Relaxed surfaces of Nb2Si (I4/mcm)

Miller indices refer to the conventional cell with roughly a = 6.2 Å, c = 5.2 Å. A slab's termination, or an adsorbate's site, needn't be the most stable one. Unless it was free, the lattice is the bulk crystal's, which may come from another functional.

A (101) slab (16 Nb and 8 Si atoms), relaxed in r2SCAN:
24
Lattice="5.0659 0 0 -1.2888 4.8992 0 0 0 29.2498" pbc="T T F"
Nb 3.317 2.669 7.625
Si 0.73 3.395 7.599
Nb 0.644 0.764 8.149
Nb 3.288 0.125 9.316
Si 1.904 2.393 9.723
Nb -0.612 3.082 10.021
Nb 0.699 0.714 11.335
Si 3.231 1.401 11.653
Nb 1.924 3.679 12.024
Nb -0.552 3.047 13.298
Si 4.504 0.426 13.646
Nb 1.973 1.109 13.971
Nb 1.983 3.652 15.279
Si -0.549 4.336 15.604
Nb 4.507 1.715 15.952
Nb 2.032 1.082 17.226
Si 0.725 3.36 17.597
Nb 3.257 4.047 17.915
Nb 4.568 1.68 19.229
Si 2.052 2.368 19.527
Nb 0.668 4.637 19.933
Nb 3.312 3.997 21.1
Nb 0.639 2.092 21.625
Si 3.226 1.366 21.651

A (112) slab (20 Nb and 10 Si atoms), relaxed in r2SCAN:
30
Lattice="5.0659 0 0 0 8.7485 0 0 0 25.05" pbc="T T F"
Nb 0.659 2.187 7.921
Si 2.033 4.42 7.956
Si 2.033 8.703 7.956
Nb 4.595 5.189 8.268
Nb 4.595 7.933 8.268
Nb 3.211 2.187 8.829
Nb 1.941 6.561 9.485
Nb 0.709 0.715 10.305
Nb 0.709 3.659 10.305
Si 3.22 4.389 10.322
Si 3.22 8.734 10.322
Nb 4.557 6.561 11.06
Nb 3.217 2.187 11.825
Si 4.511 4.377 12.525
Nb 1.978 5.148 12.525
Nb 1.978 7.974 12.525
Si 4.511 8.746 12.525
Nb 0.739 2.187 13.225
Nb 4.464 6.561 13.99
Nb 3.247 0.715 14.745
Nb 3.247 3.659 14.745
Si 0.736 4.389 14.728
Si 0.736 8.734 14.728
Nb 2.015 6.561 15.565
Nb 0.745 2.187 16.221
Nb 4.427 5.189 16.782
Nb 4.427 7.933 16.782
Nb 3.296 2.187 17.129
Si 1.923 4.42 17.094
Si 1.923 8.703 17.094

A (110) slab (16 Nb and 8 Si atoms), relaxed in r2SCAN with the first 12 atoms held:
24
Lattice="5.0659 0 0 -2.4882 4.4127 0 0 0 30.845" pbc="T T F"
Nb -0.6 3.31 11.764
Si 0.644 1.103 12.519
Si 1.933 3.31 12.519
Nb 3.177 1.103 13.275
Nb 0.637 2.587 14.707
Nb -1.836 4.032 14.707
Nb 3.177 1.103 16.139
Si 0.644 1.103 16.894
Si 1.933 3.31 16.894
Nb -0.6 3.31 17.649
Nb 4.414 0.381 19.081
Nb 1.941 1.825 19.081
Nb 3.177 1.103 7.691
Si 0.644 1.103 8.049
Si 1.933 3.31 8.049
Nb -0.6 3.31 8.995
Nb 4.416 0.379 10.309
Nb 1.938 1.827 10.309
Nb -0.6 3.31 20.508
Si 0.644 1.103 21.249
Si 1.933 3.31 21.249
Nb 3.177 1.103 22.211
Nb 0.58 2.621 23.299
Nb -1.779 3.998 23.299

A (211) slab (20 Nb and 10 Si atoms), relaxed in r2SCAN:
30
Lattice="5.0659 0 0 -1.1994 7.9338 0 0 0 25.7281" pbc="T T F"
Si 1.937 5.234 7.355
Nb 0.675 0.782 7.811
Nb 3.188 2.907 8.085
Nb -0.655 5.619 8.147
Si 0.665 3.348 8.337
Nb 1.923 7.62 8.438
Si 4.412 1.506 9.859
Nb 1.914 5.098 10.035
Nb 1.858 1.977 10.422
Nb -0.635 7.146 10.41
Nb 4.438 3.95 10.769
Si 1.907 7.601 11.046
Si 0.647 5.734 12.278
Nb 4.45 1.464 12.477
Nb 1.891 3.474 12.831
Nb 3.175 6.173 12.897
Nb 1.815 0.249 13.251
Si 4.419 3.913 13.45
Si 3.159 2.046 14.682
Nb 0.628 5.696 14.959
Nb 0.635 2.501 15.318
Nb 3.208 7.669 15.306
Nb 3.151 4.549 15.693
Si 1.853 0.207 15.869
Nb 3.143 2.027 17.29
Si -0.665 6.299 17.391
Nb 0.655 4.028 17.581
Nb 1.878 6.74 17.643
Nb 0.525 0.931 17.917
Si 3.129 4.413 18.373

A (001) slab (20 Nb and 10 Si atoms), relaxed in r2SCAN:
30
Lattice="6.1861 0 0 0 6.1861 0 0 0 27.556" pbc="T T F"
Si 0 0 7.543
Nb 2.113 0.965 8.768
Nb 5.221 2.113 8.768
Nb 0.965 4.073 8.768
Nb 4.073 5.221 8.768
Si 3.093 3.093 9.884
Si 0 0 9.959
Nb 4.118 1.032 11.221
Nb 1.032 2.068 11.221
Nb 5.154 4.118 11.221
Nb 2.068 5.154 11.221
Si 0 0 12.508
Si 3.093 3.093 12.495
Nb 2.09 1.008 13.778
Nb 5.178 2.09 13.778
Nb 1.008 4.096 13.778
Nb 4.096 5.178 13.778
Si 0 0 15.048
Si 3.093 3.093 15.061
Nb 4.118 1.032 16.335
Nb 1.032 2.068 16.335
Nb 5.154 4.118 16.335
Nb 2.068 5.154 16.335
Si 0 0 17.597
Si 3.093 3.093 17.672
Nb 2.113 0.965 18.788
Nb 5.221 2.113 18.788
Nb 0.965 4.073 18.788
Nb 4.073 5.221 18.788
Si 0 0 20.013

A (312) slab (28 Nb and 14 Si atoms), relaxed in r2SCAN:
42
Lattice="5.0659 0 0 0.0894 12.4267 0 0 0 25.653" pbc="T T F"
Si 3.255 10.019 7.357
Nb 3.058 0.062 8.075
Nb 0.648 10.565 8.113
Nb 4.492 7.946 8.54
Nb 1.944 5.791 8.692
Si 1.964 8.41 8.724
Si 4.397 2.33 8.781
Nb 1.882 2.862 9.491
Nb 4.416 4.887 9.49
Nb 0.589 0.199 9.878
Nb 3.205 10.52 9.999
Si 3.133 0.755 10.509
Si 0.647 6.95 10.559
Nb 3.157 7.536 11.039
Nb 0.659 9.531 10.95
Nb 4.419 2.809 11.496
Nb 1.864 4.803 11.503
Si 4.401 5.406 12.063
Si 1.915 11.593 12.05
Nb 1.786 1.762 12.526
Nb 4.444 12.119 12.581
Nb 0.702 7.422 13.127
Nb 3.199 9.492 13.072
Si 3.154 3.778 13.59
Si 0.662 10.017 13.603
Nb 0.624 4.381 14.149
Nb 3.135 6.375 14.157
Nb 4.397 1.648 14.614
Nb 1.919 12.08 14.703
Si 1.842 2.234 15.094
Si 4.421 8.429 15.144
Nb 4.439 11.091 15.654
Nb 1.9 8.985 15.775
Nb 3.138 4.298 16.163
Nb 0.606 6.322 16.162
Si 0.525 0.774 16.929
Si 3.157 6.855 16.872
Nb 0.544 3.393 16.961
Nb 3.063 1.239 17.113
Nb 1.93 11.046 17.54
Nb 4.496 9.122 17.578
Si 4.389 11.592 18.296

A (111) slab (56 Nb and 28 Si atoms), relaxed in r2SCAN:
84
Lattice="8.7485 0 0 0 13.4537 0 0 0 26.411" pbc="T T F"
Nb 0.955 9.335 7.617
Nb 3.42 9.335 7.617
Si 0.022 0.023 8.149
Si 4.353 0.023 8.149
Si 0.016 6.83 8.077
Si 4.358 6.83 8.077
Nb 2.187 12.047 8.095
Nb 6.561 5.487 8.361
Nb 6.561 8.317 8.52
Nb 2.187 1.51 8.639
Nb 0.712 4.513 9.131
Nb 3.663 4.513 9.131
Nb 5.03 11.137 9.078
Nb 8.093 11.137 9.078
Nb 2.187 7.246 9.505
Nb 6.561 0.408 9.611
Si 4.455 2.036 9.68
Si 8.668 2.036 9.68
Si 0.022 8.716 9.913
Si 4.352 8.716 9.913
Nb 6.561 3.494 10.199
Nb 2.187 10.251 10.214
Nb 5.115 6.338 10.687
Nb 8.008 6.338 10.687
Nb 0.77 13.115 10.716
Nb 3.604 13.115 10.716
Nb 2.187 2.428 11.262
Nb 6.561 9.207 11.275
Si 0.022 3.93 11.566
Si 4.353 3.93 11.566
Si 4.376 10.686 11.566
Si 8.747 10.686 11.566
Nb 6.561 12.171 11.747
Nb 2.187 5.431 11.774
Nb 5.135 1.551 12.34
Nb 7.987 1.551 12.34
Nb 0.779 8.286 12.393
Nb 3.596 8.286 12.393
Nb 6.561 4.425 12.964
Nb 2.187 11.176 12.981
Si 0.014 5.881 13.205
Si 4.36 5.881 13.205
Si 4.388 12.628 13.206
Si 8.734 12.628 13.206
Nb 2.187 0.63 13.447
Nb 6.561 7.333 13.43
Nb 5.153 10.222 14.018
Nb 7.97 10.222 14.018
Nb 0.761 3.504 14.071
Nb 3.613 3.504 14.071
Nb 6.561 13.078 14.637
Nb 2.187 6.338 14.664
Si 4.396 1.125 14.845
Si 8.727 1.125 14.845
Si 0.002 7.822 14.845
Si 4.373 7.822 14.845
Nb 6.561 2.627 15.149
Nb 2.187 9.301 15.136
Nb 5.145 5.394 15.695
Nb 7.978 5.394 15.695
Nb 0.741 12.17 15.724
Nb 3.634 12.17 15.724
Nb 2.187 1.561 16.212
Nb 6.561 8.258 16.197
Si 4.396 9.792 16.498
Si 8.727 9.792 16.498
Si 0.08 3.019 16.731
Si 4.294 3.019 16.731
Nb 2.187 4.647 16.8
Nb 6.561 11.263 16.906
Nb 5.086 0.542 17.28
Nb 8.037 0.542 17.28
Nb 0.655 7.372 17.333
Nb 3.719 7.372 17.333
Nb 6.561 3.545 17.772
Nb 2.187 10.191 17.891
Nb 2.187 13.021 18.05
Si 4.396 5.032 18.262
Si 8.727 5.032 18.262
Nb 6.561 6.462 18.316
Si 4.39 11.678 18.334
Si 8.733 11.678 18.334
Nb 5.329 9.174 18.794
Nb 7.794 9.174 18.794

A (332) slab (36 Nb and 18 Si atoms), relaxed in r2SCAN:
54
Lattice="8.7485 0 0 0 8.8258 0 0 0 24.9566" pbc="T T F"
Si 4.386 3.355 7.367
Si 8.737 3.355 7.367
Nb 6.561 1.83 7.561
Nb 6.561 4.743 7.558
Nb 5.34 7.611 7.593
Nb 7.783 7.611 7.593
Si 0.102 1.084 8.462
Si 4.272 1.084 8.462
Nb 0.678 5.468 8.714
Nb 3.696 5.468 8.714
Nb 2.187 8.295 8.71
Nb 2.187 2.692 8.785
Nb 5.142 3.206 9.948
Nb 7.98 3.206 9.948
Nb 6.561 6.111 9.946
Nb 6.561 0.389 9.951
Si 4.398 7.681 9.972
Si 8.725 7.681 9.972
Nb 0.76 1.054 11.157
Nb 3.615 1.054 11.157
Nb 2.187 3.952 11.159
Si 0.009 5.439 11.248
Si 4.365 5.439 11.248
Nb 2.187 6.962 11.251
Nb 6.561 1.743 12.435
Si 0.003 3.226 12.478
Si 4.371 3.226 12.478
Nb 6.561 4.709 12.522
Nb 5.15 7.639 12.478
Nb 7.973 7.639 12.478
Si 0.009 1.013 13.709
Si 4.365 1.013 13.709
Nb 2.187 8.317 13.705
Nb 2.187 2.501 13.798
Nb 0.76 5.399 13.8
Nb 3.615 5.399 13.8
Nb 6.561 0.341 15.011
Nb 5.142 3.247 15.008
Nb 7.98 3.247 15.008
Nb 6.561 6.063 15.006
Si 4.398 7.597 14.985
Si 8.725 7.597 14.985
Nb 0.678 0.984 16.242
Nb 3.696 0.984 16.242
Nb 2.187 3.76 16.171
Nb 2.187 6.983 16.246
Si 0.102 5.369 16.494
Si 4.272 5.369 16.494
Nb 6.561 1.71 17.398
Nb 6.561 4.622 17.395
Nb 5.34 7.667 17.363
Nb 7.783 7.667 17.363
Si 4.386 3.098 17.589
Si 8.737 3.098 17.589

A (103) slab (28 Nb and 14 Si atoms), relaxed in r2SCAN:
42
Lattice="6.1861 0 0 -3.0931 9.6246 0 0 0 25.7387" pbc="T T F"
Si 0.012 6.201 7.612
Nb 1.933 0.979 7.675
Nb 5.39 2.082 7.979
Si 2.973 9.212 8.238
Nb 1.06 3.904 8.283
Nb 4.058 4.972 8.573
Nb 2.124 6.872 9.085
Si 3.129 2.638 9.168
Nb -1.104 7.949 9.194
Nb 4.071 0.272 9.864
Si -0.016 5.624 9.983
Nb 1.01 1.308 10.122
Nb -1.026 3.289 10.703
Si 3.108 8.607 10.8
Nb 2.065 4.31 10.976
Nb 4.111 6.27 11.481
Si 3.085 1.964 11.638
Nb 1.027 7.283 11.762
Nb -0.988 9.219 12.322
Si -0.006 4.957 12.479
Nb 5.179 0.65 12.587
Nb 1.007 2.601 13.151
Si 3.099 7.918 13.26
Nb 4.081 3.656 13.417
Nb 2.066 5.592 13.977
Si 3.101 1.286 14.101
Nb -1.018 6.606 14.258
Nb 1.028 8.565 14.763
Si -0.015 4.269 14.939
Nb -2.067 9.586 15.035
Nb 5.176 1.943 15.617
Si 3.109 7.251 15.756
Nb 2.115 2.978 15.875
Nb 4.197 4.926 16.545
Si 3.057 0.613 16.57
Nb 0.969 6.003 16.654
Nb -0.965 7.904 17.166
Si 0.12 3.663 17.501
Nb 2.033 8.971 17.456
Nb 0.796 1.168 17.76
Nb 4.253 2.272 18.064
Si 3.081 6.674 18.127

A (321) slab (28 Nb and 14 Si atoms), relaxed in r2SCAN with the first 15 atoms held:
42
Lattice="5.0659 0 0 1.3783 11.8673 0 0 0 26.0251" pbc="T T F"
Nb 4.414 2.773 11.175
Si 3.222 8.352 11.316
Nb 4.466 6.023 11.427
Nb 5.755 8.631 12.018
Si 1.933 6.301 12.129
Nb 4.429 0.013 12.27
Nb 3.214 10.538 12.802
Si 0.644 4.25 12.942
Nb 1.889 1.921 13.054
Nb 3.177 4.529 13.644
Si 4.421 2.199 13.756
Nb 3.23 7.779 13.896
Nb 5.703 6.436 14.428
Si 3.133 0.148 14.569
Nb 5.755 9.686 14.68
Nb 0.849 0.375 7.62
Si 1.976 4.708 8.037
Nb 4.325 11.135 8.049
Nb 3.178 2.283 8.297
Si 0.658 2.721 8.703
Nb 4.455 5.012 8.891
Nb 4.562 8.164 9.163
Nb 1.943 6.83 9.559
Si 4.456 0.575 9.726
Nb 1.973 10.051 9.653
Nb 1.884 0.913 10.453
Si 4.503 10.404 10.5
Nb 1.944 4.076 10.646
Nb 0.613 0.449 15.285
Si 3.207 9.968 15.33
Nb 0.605 3.707 15.593
Nb 3.097 2.332 16.049
Nb 3.17 5.518 16.263
Si 1.952 7.89 16.319
Nb 4.484 8.285 16.76
Si 5.674 5.947 17.119
Nb 4.518 11.421 17.099
Nb 1.936 10.204 17.521
Nb 0.607 1.418 17.843
Si 4.348 3.755 18.014
Nb 1.831 3.876 18.166
Si 3.1 1.604 18.655

A (321) slab (56 Nb and 28 Si atoms), relaxed in r2SCAN:
84
Lattice="5.0659 0 0 -2.3094 23.7347 0 0 0 26.698" pbc="T T F"
Nb 0.834 0.303 7.651
Si 1.968 4.67 8.024
Si 3.333 16.77 8.076
Nb 0.633 22.983 8.094
Nb 3.196 2.247 8.294
Nb -0.457 14.504 8.503
Si 0.68 2.678 8.681
Si 2.093 14.639 8.69
Nb 4.44 4.942 8.874
Nb 0.757 16.966 8.897
Nb -0.505 8.052 9.161
Nb 0.808 20.04 9.251
Nb 1.93 6.803 9.541
Si 0.77 12.409 9.501
Nb -1.776 18.791 9.659
Nb -1.735 21.909 9.718
Si 4.451 0.556 9.759
Nb 1.938 10.032 9.853
Si -0.596 10.439 10.231
Nb 3.277 12.834 10.372
Nb 1.882 0.904 10.474
Si 0.792 22.275 10.55
Nb 1.943 4.055 10.647
Nb 3.332 16.033 10.676
Nb 4.44 2.771 11.136
Nb 0.765 14.63 11.091
Si 3.207 8.331 11.301
Nb 4.443 5.986 11.393
Si -0.51 20.253 11.44
Nb 0.725 17.913 11.464
Nb 0.658 8.692 11.942
Si 1.91 6.298 12.101
Nb 0.732 11.829 12.138
Nb 2.022 20.543 12.109
Si 3.266 18.193 12.224
Nb 2.126 23.728 12.311
Nb 3.215 10.559 12.693
Nb -0.5 22.437 12.841
Si 0.641 4.239 12.95
Nb 3.286 13.791 12.979
Si 2.002 16.133 12.984
Nb 1.894 1.922 13.07
Nb 3.172 4.527 13.628
Si 4.424 2.21 13.748
Si 0.755 14.051 13.714
Nb -0.529 16.393 13.719
Nb 3.256 7.747 13.857
Nb -0.458 19.625 14.005
Nb 0.631 6.456 14.387
Si -0.51 11.991 14.474
Si 3.156 0.151 14.597
Nb 0.734 9.641 14.589
Nb 2.025 18.355 14.56
Nb 2.099 21.492 14.756
Nb 2.031 12.271 15.234
Nb 0.623 0.464 15.305
Si 3.267 9.931 15.258
Si -0.45 21.853 15.397
Nb 0.626 3.679 15.562
Nb 1.992 15.554 15.607
Nb -0.575 14.151 16.022
Nb 3.123 2.394 16.051
Si 1.965 7.909 16.148
Nb 3.184 5.545 16.224
Nb -0.52 17.35 16.326
Si -1.713 19.745 16.467
Nb 0.818 20.152 16.845
Si 0.615 5.893 16.939
Nb -0.574 8.275 16.98
Nb -0.533 11.393 17.039
Si 1.986 17.775 17.197
Nb 0.827 23.381 17.157
Nb 1.948 10.144 17.447
Nb -1.805 22.132 17.537
Nb 0.626 1.507 17.824
Nb 1.999 13.218 17.801
Si 4.386 3.771 18.017
Si 0.663 15.545 18.008
Nb 3.214 15.68 18.195
Nb 1.87 4.202 18.404
Nb 2.123 7.201 18.604
Si -0.576 13.414 18.622
Si 3.098 1.779 18.674
Nb 4.232 6.146 19.047
